Relaxed structures from a DFT study of these cases:
- an O vacancy with added 2 H near the interface of amorphous Al2O3 on bixbyite In2O3(001)
- an O vacancy near the interface of amorphous Al2O3 on bixbyite In2O3(001)

They can include metastable forms and reference structures, such as a clean host or a free molecule. Learned potentials proposed many of the starting structures, and made any amorphous part.

A periodic cell (Al44H2In48O137, charge +3, net moment 1 μB), relaxed in HSE06:
231
Lattice="10.1571 0 0 0 10.1571 0 0 0 26.5713" pbc="T T T"
O 9.582 3.197 0.003
O 6.397 3.94 0.166
O 1.969 4.497 0.264
O 3.828 9.4 0.355
In 2.599 7.753 0.991
In 7.841 2.664 1.137
In 0.086 4.901 1.112
In 0.175 9.834 1.109
In 5.314 5.426 1.225
In 7.641 7.722 1.188
In 5.246 0.503 1.275
In 2.687 2.759 1.27
O 9.274 1.23 2.116
O 1.157 6.412 2.149
O 6.304 9.046 2.128
O 4.176 4.02 2.23
O 3.974 6.767 2.301
O 1.674 9.149 2.423
O 8.715 4.111 2.485
O 6.761 6.308 2.499
O 9.063 8.651 2.492
O 3.636 1.306 2.562
O 6.464 1.692 2.633
O 1.338 3.618 2.675
In 7.795 0.113 3.349
In 2.641 5.222 3.323
In 9.956 2.654 3.705
In 0.461 7.737 3.677
In 5.498 7.734 3.668
In 4.903 2.661 3.766
In 2.647 0.133 4.012
In 7.768 5.2 4.062
O 1.335 1.683 4.84
O 6.428 3.654 4.85
O 9.086 6.784 4.816
O 3.992 8.703 4.758
O 8.728 1.252 4.889
O 3.648 4.118 4.91
O 1.717 6.338 4.882
O 6.771 9.167 4.862
O 6.309 6.416 5.227
O 1.241 9.09 5.22
O 4.096 1.316 5.285
O 9.184 4.016 5.268
In 0.144 0.476 6.23
In 2.685 2.685 6.225
In 7.765 2.679 6.245
In 5.212 4.879 6.241
In 0.143 5.565 6.223
In 2.664 7.758 6.214
In 7.744 7.761 6.213
In 5.228 9.957 6.21
O 6.334 1.346 7.231
O 1.264 4.033 7.199
O 4.099 6.428 7.203
O 9.172 9.106 7.2
O 1.715 1.268 7.583
O 6.791 4.114 7.599
O 8.724 6.348 7.582
O 6.414 8.739 7.632
O 3.648 9.184 7.551
O 9.106 1.711 7.657
O 4.027 3.653 7.685
O 1.328 6.798 7.65
In 7.749 0.155 8.411
In 2.683 5.234 8.402
In 0.493 2.694 8.734
In 4.871 7.787 8.732
In 5.591 2.712 8.796
In 9.936 7.765 8.756
In 2.701 0.159 9.085
In 7.766 5.238 9.116
O 4.056 1.717 9.932
O 9.125 3.648 9.901
O 6.411 6.845 9.892
O 1.325 8.753 9.87
O 6.821 1.277 10.016
O 1.71 4.133 9.955
O 3.643 6.378 9.959
O 8.702 9.205 9.966
O 1.275 1.356 10.331
O 4.12 9.148 10.338
O 6.401 4.072 10.39
O 9.157 6.431 10.383
In 2.691 2.7 11.25
In 2.685 7.795 11.242
In 0.124 10.003 11.245
In 5.244 0.516 11.332
In 7.835 2.693 11.325
In 0.15 4.862 11.273
In 5.228 5.656 11.272
In 7.706 7.807 11.309
O 4.099 4.108 12.125
O 1.241 6.395 12.31
O 9.277 1.37 12.423
O 6.293 9.176 12.432
O 9.101 8.768 12.648
O 1.672 9.149 12.6
O 1.398 3.619 12.705
O 8.875 4.068 12.735
O 6.651 6.48 12.72
O 3.696 1.355 12.776
O 6.501 1.798 12.772
O 3.97 6.94 12.755
In 7.816 0.139 13.44
In 2.689 5.247 13.384
In 4.917 2.885 13.688
In 0.393 7.688 13.712
In 2.645 0.025 14.05
In 0.029 2.735 13.995
In 7.645 5.147 14.007
In 5.415 7.808 14.028
O 8.867 6.735 14.662
O 3.64 4.088 14.83
O 4.318 9.506 15.037
O 1.308 1.254 15.07
O 7.23 8.793 15.068
O 8.819 1.048 15.21
O 2.294 6.36 15.217
O 1.075 8.776 15.404
O 6.081 2.469 15.46
O 8.632 3.809 15.586
O 5.15 6.372 15.774
H 6.88 9.395 15.763
Al 7.781 2.28 15.947
O 0.988 3.673 15.927
Al 0.126 0.1 16.066
H 5.599 3.042 16.11
Al 3.607 5.359 16.09
Al 8.471 7.698 16.094
Al 4.482 0.154 16.605
Al 9.882 4.694 16.626
Al 1.575 7.168 16.646
Al 1.844 2.261 16.655
O 3.583 1.649 16.821
O 10.063 6.466 16.856
O 9.217 9.069 16.962
O 6.182 0.07 17.126
O 4.821 4.199 17.168
Al 5.88 5.652 17.212
O 7.172 7.521 17.369
O 0.726 1.056 17.49
O 2.854 6.087 17.632
O 7.643 2.172 17.677
O 7.548 5.153 17.662
O 4.219 9.004 17.857
O 1.446 8.352 18.057
Al 5.97 8.643 18.101
Al 4.056 2.996 18.309
O 2.236 3.111 18.294
O 9.729 4.112 18.358
Al 8.006 3.664 18.507
Al 9.903 8.491 18.496
Al 6.687 0.967 18.675
O 5.605 6.419 18.847
Al 7.559 6.529 18.884
Al 2.844 8.924 18.954
Al 0.848 0.929 19.271
O 5.008 1.664 19.262
Al 1.027 3.847 19.346
Al 3.321 5.972 19.406
O 6.851 9.412 19.426
O 9.08 7.279 19.473
O 2.516 0.374 19.633
O 6.751 3.76 19.673
O 4.128 4.268 19.676
O 9.796 9.812 19.658
O 3.235 7.664 20.044
O 7.726 1.423 20.135
O 0.337 2.386 20.178
O 1.725 5.277 20.183
Al 5.782 5.166 20.391
O 7.332 6.033 20.632
Al 8.236 9.905 20.693
Al 3.997 0.99 20.763
Al 6.545 2.54 20.983
O 4.333 5.971 21.247
Al 8.688 6.948 21.23
Al 3.832 4.112 21.533
Al 9.322 2.284 21.598
O 3.162 2.401 21.579
O 3.755 9.579 21.737
O 5.596 1.217 21.755
O 5.582 3.905 21.834
Al 3.903 7.69 21.829
O 7.893 8.44 21.794
Al 1.577 5.901 21.907
O 9.923 5.993 22.037
O 9.172 0.575 22.058
O 7.842 3.062 22.095
O 0.185 3.352 22.583
O 2.511 4.539 22.646
O 2.311 7.337 22.62
Al 1.857 2.758 22.879
O 1.483 0.928 22.953
O 5.158 7.725 23.234
Al 2.943 10.115 23.178
Al 6.865 3.966 23.304
Al 6.854 8.303 23.313
Al 10.155 0.058 23.432
Al 5.675 1.086 23.508
Al 9.848 4.837 23.482
O 0.1 8.53 23.915
O 6.149 5.426 23.966
O 6.864 9.984 24.013
O 4.066 0.897 24.149
O 6.139 2.613 24.237
O 8.344 4.586 24.252
O 0.886 5.77 24.41
O 7.931 7.381 24.354
Al 1.748 7.651 24.459
O 1.683 3.081 24.641
O 2.505 9.271 24.605
Al 4.795 6.274 24.731
O 9.469 1.029 24.799
O 4.142 4.478 25.195
Al 2.357 4.826 25.155
Al 7.423 5.859 25.216
O 3.107 6.672 25.229
Al 7.903 0.326 25.405
Al 9.43 7.776 25.383
Al 0.464 2.209 25.608
Al 5.209 3.145 25.665
Al 3.175 0.392 25.762
O 5.956 6.639 26.163
O 0.899 7.975 26.255
O 8.622 9.129 26.32
O 1.551 1.092 26.543
O 6.907 1.137 26.538
O 4.157 1.919 26.472
O 8.746 6.352 26.493

A periodic cell (Al44H2In48O137, charge +2), relaxed in HSE06:
231
Lattice="10.1571 0 0 0 10.1571 0 0 0 26.5713" pbc="T T T"
O 9.571 3.123 0.008
O 6.559 3.933 0.16
O 1.959 4.411 0.167
O 3.873 9.371 0.318
In 2.666 7.688 0.935
In 0.125 4.863 1.043
In 7.618 7.664 1.136
In 0.212 9.755 1.083
In 5.271 0.477 1.245
In 7.883 2.612 1.161
In 2.737 2.745 1.193
In 5.338 5.343 1.201
O 9.315 1.165 2.1
O 1.201 6.363 2.107
O 6.323 9.021 2.103
O 4.206 3.966 2.215
O 4.007 6.715 2.285
O 9.076 8.589 2.445
O 1.718 9.089 2.395
O 3.657 1.279 2.513
O 8.766 4.083 2.478
O 6.775 6.266 2.491
O 6.489 1.655 2.619
O 1.383 3.577 2.632
In 7.828 0.064 3.312
In 2.654 5.19 3.286
In 0.485 7.697 3.623
In 5.504 7.705 3.625
In 4.916 2.63 3.739
In 9.984 2.643 3.662
In 2.648 0.119 3.959
In 7.789 5.187 4.027
O 4 8.693 4.715
O 8.739 1.244 4.846
O 1.346 1.675 4.806
O 6.43 3.657 4.799
O 1.726 6.322 4.849
O 9.096 6.777 4.78
O 6.777 9.154 4.819
O 3.653 4.112 4.879
O 4.078 1.312 5.244
O 9.201 4.008 5.242
O 6.31 6.414 5.204
O 1.236 9.085 5.175
In 5.22 9.952 6.147
In 0.144 0.479 6.185
In 2.674 2.697 6.186
In 7.767 2.682 6.185
In 5.201 4.892 6.195
In 0.144 5.57 6.187
In 2.656 7.764 6.168
In 7.739 7.761 6.167
O 6.319 1.361 7.129
O 9.16 9.117 7.144
O 1.261 4.049 7.179
O 4.079 6.438 7.172
O 1.692 1.295 7.545
O 6.78 4.123 7.532
O 8.719 6.362 7.528
O 3.621 9.213 7.494
O 9.101 1.73 7.616
O 4.002 3.68 7.642
O 1.317 6.815 7.611
O 6.395 8.757 7.576
In 7.729 0.176 8.331
In 2.662 5.261 8.391
In 0.474 2.727 8.708
In 5.562 2.724 8.708
In 4.83 7.827 8.678
In 9.924 7.789 8.701
In 2.668 0.201 9.039
In 7.731 5.268 9.043
O 6.378 6.856 9.767
O 1.292 8.796 9.812
O 6.782 1.318 9.874
O 4.001 1.784 9.881
O 9.098 3.702 9.852
O 3.597 6.446 9.944
O 8.684 9.242 9.896
O 1.66 4.187 9.955
O 1.242 1.412 10.309
O 6.341 4.095 10.305
O 9.132 6.472 10.311
O 4.063 9.204 10.268
In 5.187 0.59 11.236
In 7.793 2.731 11.201
In 5.204 5.686 11.188
In 7.659 7.848 11.197
In 2.641 7.892 11.229
In 0.086 10.027 11.195
In 2.653 2.759 11.259
In 0.082 4.931 11.266
O 3.996 4.223 12.09
O 6.225 9.198 12.206
O 9.209 1.392 12.328
O 1.187 6.472 12.308
O 6.505 1.752 12.549
O 6.625 6.535 12.539
O 1.622 9.266 12.55
O 9.034 8.789 12.593
O 1.321 3.719 12.748
O 8.733 4.166 12.705
O 3.691 1.538 12.779
O 3.879 7.052 12.775
In 2.693 5.341 13.28
In 7.682 0.146 13.374
In 5.25 3.053 13.622
In 0.275 7.748 13.704
In 9.947 2.757 13.805
In 5.381 8.005 13.887
In 2.513 0.294 14.012
In 7.352 5.271 14.02
O 8.752 6.778 14.839
O 6.96 9.014 14.863
O 4.129 9.612 14.982
O 8.768 1.117 15.113
O 1.197 1.764 15.151
O 3.282 4.758 15.19
O 1.061 9.332 15.173
O 5.954 1.663 15.304
O 5.769 6.316 15.283
O 8.225 3.658 15.398
O 1.504 6.825 15.356
Al 7.979 8.028 15.847
Al 7.507 2.089 15.894
Al 10.15 0.375 15.991
Al 4.763 0.65 16.108
Al 4.703 5.264 16.123
H 8.258 4.248 16.2
Al 2.127 5.517 16.33
Al 0.838 8.049 16.484
O 9.362 8.897 16.583
O 1.028 4.15 16.651
O 3.566 1.849 16.793
Al 1.793 2.379 16.863
O 5.298 3.9 17.178
O 3.522 5.894 17.417
O 7.119 7.631 17.36
O 0.557 1.18 17.52
O 5.623 10.062 17.465
O 7.582 2 17.641
O 8.265 4.9 17.598
O 0.422 6.577 17.693
H 6.036 4.127 17.763
Al 10.027 4.916 17.752
O 1.465 8.787 17.986
Al 5.891 8.515 18.334
Al 4.103 2.964 18.355
Al 7.638 6.331 18.409
O 2.319 2.966 18.562
Al 6.561 0.866 18.7
Al 8.278 3.086 18.91
O 4.239 8.002 18.87
Al 4.218 6.145 19.105
O 6.064 6.245 19.14
Al 0.159 7.821 19.056
Al 0.803 0.537 19.188
O 9.899 3.869 19.152
Al 2.69 8.699 19.255
O 5.048 1.739 19.373
O 6.837 9.428 19.526
O 4.309 4.376 19.577
O 8.832 6.885 19.617
O 2.568 0.24 19.663
O 6.907 3.785 19.686
O 9.74 9.43 19.664
O 7.795 1.471 20.015
Al 1.324 3.332 19.997
O 1.61 7.527 20.126
O 0.379 1.837 20.33
Al 5.997 5.09 20.572
Al 3.934 0.974 20.731
O 1.985 4.835 20.712
Al 8.244 9.751 20.683
Al 6.458 2.493 20.96
O 4.332 6.281 21.022
O 2.958 2.449 21.311
Al 8.481 6.724 21.393
Al 3.646 4.235 21.453
Al 1.519 6.367 21.482
O 5.516 1.154 21.738
Al 9.35 2.127 21.696
O 7.25 5.584 21.708
O 3.741 9.381 21.7
O 5.436 3.846 21.774
O 7.793 8.321 21.794
O 10.006 6.098 22.015
O 9.1 0.413 22.099
O 7.809 2.882 22.085
Al 4.074 7.624 22.174
O 0.306 3.343 22.433
O 2.44 7.234 22.721
O 1.502 0.848 22.912
Al 1.963 2.712 22.944
Al 6.954 4.125 23.125
O 2.95 4.271 23.116
Al 2.934 10.011 23.154
Al 10.02 4.868 23.384
Al 6.922 8.26 23.391
Al 0.025 10.117 23.433
Al 5.695 1.116 23.5
O 5.245 7.646 23.471
O 0.153 8.445 23.912
O 6.857 9.963 24.014
O 4.044 0.873 24.052
O 8.475 4.604 24.12
O 6.173 2.653 24.161
O 6.155 5.304 24.164
O 0.976 5.744 24.447
O 7.986 7.311 24.389
Al 1.793 7.545 24.509
O 2.541 9.202 24.602
O 1.608 2.955 24.66
O 9.488 0.955 24.776
Al 4.88 6.243 24.933
Al 2.461 4.686 25.028
Al 7.535 5.737 25.244
O 3.191 6.692 25.341
Al 7.916 0.287 25.396
Al 9.475 7.715 25.391
Al 0.443 2.121 25.64
O 4.246 4.523 25.57
Al 3.206 0.361 25.732
Al 5.357 3.146 25.654
O 6.095 6.665 26.269
O 0.919 7.958 26.271
O 8.631 9.078 26.296
O 4.229 1.883 26.401
O 1.577 1.019 26.537
O 6.927 1.122 26.514
O 8.835 6.275 26.498

A periodic cell (Al44H2In48O137, charge +2), relaxed in HSE06:
231
Lattice="10.1571 0 0 0 10.1571 0 0 0 26.5713" pbc="T T T"
O 6.407 3.945 0.149
O 1.954 4.445 0.281
O 3.848 9.422 0.364
In 2.651 7.735 0.969
In 7.853 2.659 1.127
In 0.083 4.909 1.104
In 0.203 9.805 1.089
In 7.638 7.719 1.177
In 5.266 0.513 1.271
In 2.689 2.738 1.282
In 5.347 5.414 1.262
O 9.301 1.218 2.095
O 1.187 6.401 2.141
O 6.317 9.051 2.129
O 4.189 4.01 2.229
O 4.004 6.763 2.326
O 1.708 9.141 2.421
O 8.728 4.104 2.48
O 6.791 6.309 2.513
O 9.081 8.641 2.483
O 3.661 1.305 2.564
O 6.487 1.696 2.629
O 1.358 3.613 2.694
In 7.825 0.109 3.332
In 2.656 5.221 3.321
In 9.973 2.649 3.694
In 0.492 7.739 3.661
In 5.52 7.742 3.672
In 4.927 2.665 3.766
In 2.666 0.134 4.008
In 7.8 5.207 4.063
O 1.36 1.688 4.839
O 6.453 3.669 4.831
O 9.116 6.791 4.804
O 4.017 8.716 4.761
O 6.798 9.176 4.849
O 8.754 1.256 4.872
O 3.673 4.13 4.905
O 1.744 6.349 4.88
O 6.335 6.43 5.227
O 1.264 9.096 5.218
O 4.112 1.329 5.279
O 9.218 4.024 5.259
In 0.174 0.49 6.226
In 2.707 2.703 6.22
In 7.796 2.692 6.229
In 5.234 4.898 6.232
In 0.175 5.575 6.218
In 2.689 7.773 6.216
In 7.773 7.776 6.2
In 5.252 9.972 6.198
O 6.362 1.366 7.184
O 1.296 4.051 7.203
O 4.122 6.447 7.2
O 9.2 9.118 7.184
O 3.67 9.211 7.548
O 1.746 1.286 7.582
O 9.145 1.726 7.64
O 6.821 4.133 7.561
O 8.758 6.367 7.553
O 1.357 6.812 7.648
O 6.439 8.762 7.611
O 4.051 3.677 7.671
In 7.778 0.172 8.385
In 2.712 5.254 8.417
In 0.539 2.705 8.743
In 4.891 7.825 8.727
In 9.97 7.786 8.745
In 5.616 2.729 8.763
In 2.737 0.199 9.096
In 7.795 5.261 9.078
O 9.161 3.68 9.846
O 6.444 6.867 9.829
O 6.843 1.304 9.936
O 4.076 1.766 9.916
O 1.359 8.78 9.858
O 8.74 9.225 9.945
O 1.747 4.151 9.975
O 3.662 6.431 9.957
O 6.425 4.1 10.332
O 9.194 6.45 10.342
O 4.148 9.196 10.341
O 1.317 1.385 10.354
In 7.868 2.717 11.242
In 5.262 5.682 11.229
In 0.163 9.999 11.244
In 5.259 0.599 11.331
In 2.75 2.736 11.311
In 0.176 4.888 11.266
In 7.743 7.819 11.271
In 2.707 7.852 11.256
O 4.129 4.179 12.111
O 1.262 6.438 12.283
O 9.294 1.361 12.367
O 6.33 9.216 12.358
O 6.564 1.795 12.628
O 6.67 6.532 12.626
O 9.115 8.768 12.642
O 1.684 9.194 12.623
O 8.893 4.084 12.653
O 3.775 1.47 12.808
O 1.424 3.649 12.765
O 3.974 7.02 12.775
In 7.806 0.151 13.417
In 2.733 5.319 13.36
In 5.245 3.107 13.74
In 0.346 7.638 13.733
In 10.121 2.666 13.861
In 7.491 5.046 13.936
In 5.478 7.927 13.903
In 2.673 0.132 14.025
O 8.787 6.635 14.625
O 3.804 4.312 14.801
O 4.385 9.6 14.942
O 1.292 1.319 15.1
H 4.885 5.579 15.12
O 7.193 8.727 15.055
O 8.849 0.879 15.16
O 2.092 6.253 15.239
O 6.134 1.797 15.32
O 1.063 8.741 15.394
O 8.95 3.503 15.585
O 5.399 6.278 15.603
H 6.84 9.264 15.789
Al 7.788 2.104 15.897
Al 0.094 0.015 16.056
Al 4.933 0.705 16.082
Al 8.404 7.575 16.092
O 1.411 3.839 16.299
Al 2.933 4.897 16.27
Al 1.481 7.201 16.642
Al 9.95 4.609 16.67
O 3.627 1.679 16.771
Al 1.873 2.108 16.75
O 9.976 6.4 16.849
O 9.169 8.979 16.924
O 4.493 4.196 17.211
Al 5.734 5.454 17.178
O 5.952 10.06 17.264
O 7.127 7.465 17.384
O 0.669 0.969 17.493
O 7.471 4.978 17.512
O 7.558 2.026 17.631
O 2.646 6.048 17.673
O 1.371 8.372 18.038
Al 5.869 8.516 18.234
Al 4.008 2.907 18.376
Al 7.921 3.529 18.447
O 9.658 3.97 18.351
O 2.202 2.788 18.497
Al 9.82 8.435 18.48
O 4.218 8.464 18.642
Al 6.612 0.845 18.705
O 5.654 6.21 18.792
Al 7.536 6.37 18.79
Al 2.652 8.701 19.231
Al 0.813 0.829 19.288
O 4.955 1.615 19.323
Al 0.93 3.646 19.375
Al 3.1 5.894 19.42
O 9.036 7.175 19.414
O 6.894 9.339 19.452
O 6.657 3.69 19.61
O 4.045 4.249 19.719
O 9.74 9.729 19.674
O 2.423 0.235 19.762
O 7.657 1.38 20.142
O 1.618 5.026 20.15
O 0.222 2.242 20.209
Al 5.719 5.158 20.333
O 2.331 7.346 20.323
O 7.336 5.918 20.598
Al 8.194 9.854 20.698
Al 3.937 0.891 20.758
Al 6.457 2.507 20.953
O 4.332 6.171 21.082
Al 8.657 6.893 21.167
Al 3.752 4.027 21.513
Al 9.238 2.237 21.621
O 3.116 2.331 21.604
Al 1.629 6.128 21.651
O 5.528 1.185 21.77
O 5.509 3.947 21.818
O 7.86 8.366 21.804
O 3.733 9.459 21.773
O 9.988 6.091 22.013
O 9.104 0.527 22.094
O 7.753 3.024 22.072
Al 3.939 7.643 22.052
O 0.12 3.343 22.556
O 2.45 4.597 22.552
Al 1.793 2.777 22.841
O 2.392 7.275 22.845
O 1.45 0.912 22.969
Al 2.907 10.096 23.2
Al 6.856 3.979 23.281
Al 6.883 8.277 23.349
Al 10.13 0.037 23.445
Al 9.928 4.905 23.423
O 5.181 7.677 23.385
Al 5.666 1.08 23.515
O 6.136 5.388 24.041
O 0.101 8.522 23.952
O 6.858 9.972 24.02
O 4.058 0.871 24.149
O 6.121 2.621 24.225
O 8.38 4.631 24.154
O 7.937 7.363 24.397
O 0.86 5.801 24.535
Al 1.752 7.641 24.541
O 1.655 3.111 24.606
O 2.487 9.282 24.653
O 9.463 1.022 24.816
Al 4.801 6.282 24.822
O 4.105 4.502 25.193
Al 2.321 4.826 25.189
Al 7.454 5.82 25.225
Al 7.902 0.311 25.411
O 3.119 6.717 25.43
Al 9.435 7.753 25.401
Al 0.459 2.223 25.597
Al 5.198 3.175 25.645
Al 3.184 0.407 25.77
O 5.991 6.638 26.218
O 0.874 8.02 26.32
O 8.601 9.11 26.323
O 1.562 1.121 26.541
O 6.913 1.137 26.537
O 4.168 1.938 26.463
O 8.764 6.322 26.515
O 9.567 3.208 26.557

A periodic cell (Al44H2In48O137, charge +1, net moment 1 μB), relaxed in HSE06:
231
Lattice="10.1571 0 0 0 10.1571 0 0 0 26.5713" pbc="T T T"
O 9.588 3.236 -0.002
O 6.452 4.009 0.172
O 1.951 4.501 0.274
O 3.873 9.495 0.366
In 2.681 7.791 0.959
In 7.872 2.701 1.123
In 0.086 4.962 1.091
In 0.212 9.85 1.081
In 7.613 7.77 1.153
In 5.294 0.584 1.252
In 2.712 2.797 1.252
In 5.357 5.446 1.276
O 9.312 1.254 2.105
O 1.196 6.442 2.144
O 6.315 9.106 2.137
O 4.194 4.056 2.244
O 4.008 6.805 2.336
O 1.714 9.181 2.418
O 8.74 4.144 2.486
O 6.796 6.358 2.531
O 9.075 8.679 2.479
O 3.666 1.352 2.557
O 6.498 1.743 2.632
O 1.373 3.642 2.692
In 7.824 0.138 3.325
In 2.652 5.257 3.314
In 0.48 7.771 3.645
In 9.976 2.687 3.682
In 5.519 7.779 3.666
In 4.916 2.692 3.762
In 2.663 0.167 3.99
In 7.793 5.238 4.059
O 1.347 1.71 4.834
O 6.44 3.696 4.829
O 9.107 6.821 4.802
O 4.007 8.742 4.758
O 8.741 1.287 4.87
O 3.658 4.152 4.911
O 1.729 6.37 4.878
O 6.788 9.208 4.857
O 6.319 6.454 5.235
O 1.251 9.122 5.206
O 4.099 1.351 5.281
O 9.201 4.046 5.261
In 0.15 0.507 6.208
In 2.685 2.719 6.213
In 7.772 2.712 6.221
In 5.217 4.916 6.228
In 0.157 5.602 6.209
In 2.67 7.791 6.201
In 7.753 7.796 6.198
In 5.227 9.982 6.201
O 6.335 1.378 7.193
O 1.27 4.066 7.193
O 4.095 6.453 7.192
O 9.178 9.138 7.171
O 8.732 6.383 7.546
O 3.64 9.215 7.538
O 1.71 1.298 7.576
O 9.107 1.74 7.635
O 6.79 4.139 7.558
O 1.337 6.832 7.639
O 6.408 8.771 7.622
O 4.02 3.683 7.673
In 7.748 0.187 8.385
In 2.682 5.263 8.411
In 0.492 2.723 8.727
In 4.858 7.804 8.728
In 9.951 7.806 8.735
In 5.567 2.728 8.761
In 2.668 0.173 9.081
In 7.763 5.273 9.07
O 9.12 3.694 9.844
O 6.404 6.84 9.825
O 4.01 1.742 9.916
O 1.324 8.776 9.882
O 8.724 9.248 9.918
O 6.784 1.303 9.958
O 1.702 4.15 9.957
O 3.631 6.396 9.959
O 1.237 1.383 10.336
O 6.374 4.083 10.304
O 9.187 6.467 10.314
O 4.08 9.159 10.303
In 7.81 2.733 11.233
In 7.718 7.84 11.224
In 5.176 0.539 11.281
In 2.652 2.707 11.294
In 0.154 4.918 11.258
In 5.239 5.615 11.263
In 2.682 7.831 11.282
In 0.122 10.017 11.28
O 4.084 4.058 12.139
O 6.299 9.212 12.225
O 1.237 6.444 12.34
O 9.166 1.393 12.381
O 8.787 4.156 12.6
O 6.787 6.454 12.571
O 9.093 8.79 12.611
O 1.676 9.198 12.646
O 6.445 1.878 12.674
O 1.353 3.663 12.734
O 4.029 6.883 12.686
O 3.6 1.282 12.8
H 6.621 3.434 13.347
In 7.712 0.121 13.431
In 2.727 5.287 13.378
In 4.766 2.705 13.818
In 0.391 7.771 13.764
In 10.009 2.744 13.892
In 5.527 7.758 13.894
In 7.888 5.368 14.05
In 2.545 0.04 14.281
O 3.764 4.194 14.811
O 8.918 6.997 14.83
O 6.976 8.942 14.882
O 4.207 9.086 14.944
O 1.03 1.396 15.061
O 8.659 1.059 15.23
O 5.784 1.37 15.236
O 6.149 5.92 15.163
O 9.202 4.097 15.325
O 2.163 6.267 15.255
O 1.087 8.893 15.423
H 6.826 3.477 15.502
Al 7.284 1.903 15.908
Al 8.017 8.063 15.951
Al 10.146 0.141 16.098
Al 4.784 0.164 16.073
O 3.318 1.154 16.208
Al 3.015 4.887 16.283
O 1.53 3.841 16.364
Al 6.081 4.713 16.39
Al 1.892 2.075 16.708
Al 10.129 4.717 16.706
Al 1.638 7.219 16.693
O 9.133 9.038 16.939
O 4.635 4.062 17.125
O 0.061 6.446 17.161
O 7.037 7.538 17.313
O 0.641 1.044 17.529
O 7.51 4.849 17.461
O 7.338 2.009 17.639
O 5.594 9.894 17.558
O 2.813 6.054 17.652
O 1.449 8.442 18.023
O 9.763 3.895 18.321
O 2.438 2.782 18.43
Al 7.625 6.325 18.424
Al 9.858 8.156 18.392
Al 8.018 3.429 18.492
Al 4.161 3.178 18.579
Al 5.848 8.266 18.562
Al 6.488 0.783 18.765
O 4.134 7.965 18.936
Al 0.763 0.706 19.283
Al 2.603 8.693 19.343
O 4.981 1.773 19.375
Al 1.1 3.586 19.355
Al 3.32 6.177 19.413
O 6.222 6.575 19.392
O 8.917 6.969 19.465
O 6.825 9.368 19.586
O 9.74 9.547 19.614
O 4.287 4.542 19.668
O 2.456 0.247 19.752
O 6.919 3.878 19.752
O 7.691 1.415 20.085
O 0.299 2.192 20.171
O 1.878 4.894 20.227
O 2.122 7.324 20.319
Al 5.948 5.314 20.611
Al 8.236 9.828 20.678
Al 3.927 1.003 20.792
Al 6.498 2.562 20.966
O 4.298 6.259 21.21
Al 8.578 6.788 21.282
Al 3.712 4.233 21.436
O 3.1 2.478 21.504
Al 9.282 2.259 21.597
O 7.322 5.674 21.733
Al 1.676 6.162 21.658
O 5.527 1.23 21.754
O 5.461 3.948 21.811
O 7.898 8.374 21.809
O 3.739 9.5 21.78
O 9.195 0.528 22.027
O 10.066 6.117 22.011
O 7.776 2.945 22.134
Al 3.996 7.716 22.199
O 0.161 3.395 22.508
O 2.497 4.675 22.671
Al 1.837 2.863 22.824
O 2.415 7.349 22.877
O 1.509 0.981 22.954
Al 6.955 4.243 23.11
Al 2.947 10.156 23.219
Al 0.026 0.084 23.422
Al 9.979 4.959 23.417
Al 6.945 8.314 23.358
Al 5.734 1.2 23.502
O 5.23 7.744 23.487
O 0.129 8.58 23.968
O 6.909 10.039 23.991
O 4.114 0.929 24.139
O 6.168 2.744 24.183
O 8.448 4.699 24.177
O 6.142 5.406 24.183
O 7.962 7.411 24.448
O 1.659 3.167 24.6
O 0.882 5.878 24.566
Al 1.772 7.71 24.558
O 2.506 9.361 24.672
O 9.505 1.069 24.79
Al 4.841 6.361 24.907
Al 2.334 4.876 25.174
O 4.113 4.597 25.295
Al 7.508 5.839 25.259
Al 7.938 0.368 25.386
Al 9.464 7.802 25.413
O 3.15 6.823 25.475
Al 0.478 2.271 25.589
Al 5.269 3.282 25.594
Al 3.23 0.489 25.766
O 6.036 6.733 26.301
O 0.892 8.091 26.34
O 8.627 9.171 26.326
O 4.219 2.02 26.445
O 1.595 1.188 26.542
O 6.953 1.179 26.531
O 8.802 6.365 26.55
